Au4BN2Cl (P4/mmm)

This crystal was built from Ag4BN2Cl (P4/mmm; itself a randomly generated crystal) by replacing Ag by Au.

How was it computed?
VASP relaxed the cell in PBEsol, with PBE PAW potentials (B, N, Cl, Au), a 520 eV cutoff, Gaussian smearing of 0.1 eV. A copy was also relaxed with the machine-learned potential PET-OMAD-S.

Computing times, on virtual CPUs of a shared server
Method | k-points | One run
PBEsol (VASP) | 9×9×6 | 2.5 min on 1 CPU
r2SCAN (VASP) | 9×9×6 | 3.6 min on 2 CPUs
PET-OMAD-S | n/a | under 1 s on 1 CPU
One run is the wall time to compute the 8-atom cell from scratch, at fixed geometry with those k-points, plus any analysis of its bands, orbitals and charges, which differs between methods.

A machine-learned potential finds that this structure, once disturbed, distorts and gains at least 223 meV per atom. The density of states is a broadened average over interpolated bands, and can be 20% or more from the value at the Fermi level itself.

Where are the atoms?
data_Au4BN2Cl
_symmetry_space_group_name_H-M 'P4/mmm'
_symmetry_Int_Tables_number 123
_cell_length_a 4.321
_cell_length_b 4.321
_cell_length_c 6.614
_cell_angle_alpha 90
_cell_angle_beta 90
_cell_angle_gamma 90
loop_
_atom_site_label
_atom_site_fract_x
_atom_site_fract_y
_atom_site_fract_z
B1 0.5 0.5 0.5
N1 0.5 0.5 0.2901
Cl1 0 0 0.5
Au1 0 0.5 0.2074

What does the calculation predict?
Property | PBEsol | PET-OMAD-S
Formation energy (eV/atom) | 0.533 | 0.495
Volume per atom (Å³) | 15.43 | 15.36
Density of states at E_F (states/eV per atom) | 0.19 | n/a

It has no band gap in PBEsol.

What is known of its stability?
At 0 K, PET-OMAD-S finds almost no stiffness against one strain. In PBEsol it is unstable against its elements.